Relaxed point defects in SnTa2O6 (C2/c)

Each is one defect in a periodic cell, named by the atoms that it adds and removes. Nearby atoms may have rearranged, and its site needn't be the most stable one. Unless it was free, the lattice is the bulk crystal's, which may come from another functional.

O in place of one Sn atom (O49Sn7Ta16, charge -1, atomic moments summing to 0.8 μB), loosely relaxed in r2SCAN:
72
Lattice="8.5072 2.4353 5.5416 8.7569 2.4353 -5.5661 0.1249 9.7411 -5.5539" pbc="T T T"
O 7.54 11.689 -8.803
O 6.297 9.442 -7.966
O 10.136 12.517 -7.804
Sn 8.77 11.167 -7.174
Sn 8.827 6.104 -6.954
Ta 5.883 8.452 -6.421
O 3.971 9.371 -6.399
O 12.568 11.859 -6.429
O 7.601 7.685 -6.121
O 11.285 9.49 -5.999
O 6.342 5.091 -5.177
O 6.312 9.903 -5.167
O 14.894 12.369 -5.182
O 10.055 6.909 -5.125
O 1.502 9.242 -5.123
O 9.99 11.699 -5.1
O 13.599 10.018 -4.757
Ta 11.733 6.111 -4.728
O 5.071 7.519 -4.703
Ta 11.677 10.947 -4.692
Ta 3.109 8.524 -4.638
Sn 8.804 8.496 -4.384
O 3.608 5.241 -3.771
O 12.526 7.599 -3.662
Ta 14.433 8.529 -3.708
O 3.907 10.064 -3.652
Ta 5.814 11.044 -3.727
Ta 14.415 13.421 -3.664
Ta 5.997 6.004 -3.571
O 12.469 12.434 -3.649
O 7.607 7.054 -3.355
O 16.109 9.341 -3.337
O 7.51 11.736 -3.332
O 11.207 5.105 -3.239
O 11.207 9.914 -3.198
O 2.578 7.556 -3.109
O 5.547 4.248 -2.828
O 14.857 7.098 -2.416
O 6.189 9.529 -2.415
O 1.3 5.223 -2.295
O 9.997 7.653 -2.332
O 9.969 12.538 -2.294
Ta 11.595 3.65 -1.983
O 13.569 4.573 -2.029
O 4.989 6.913 -1.979
O 13.555 9.386 -1.969
Ta 3.052 1.153 -1.868
O 4.914 2.014 -1.916
O 7.367 5.104 -1.914
Ta 2.993 6.021 -1.943
Ta 11.699 8.491 -1.883
Sn 8.62 6.532 -1.447
Sn 8.775 11.145 -1.218
Ta 5.86 3.75 -1.049
O 3.846 4.566 -0.867
Ta 14.407 6.045 -0.899
O 12.434 6.962 -0.888
Ta 5.656 8.571 -0.937
O 7.407 2.733 -0.563
O 16.008 5.211 -0.633
O 11.05 4.667 -0.503
O 7.391 7.786 -0.492
O 2.532 2.224 -0.436
O 11.204 9.44 -0.387
O 9.724 6.765 0.345
O 6.155 5.066 0.373
O 4.908 2.756 0.74
O 13.403 5.132 0.724
Ta 11.554 6.082 0.846
Sn 8.661 3.46 1.369
Sn 8.61 8.389 1.416
O 11.1 5.04 2.327
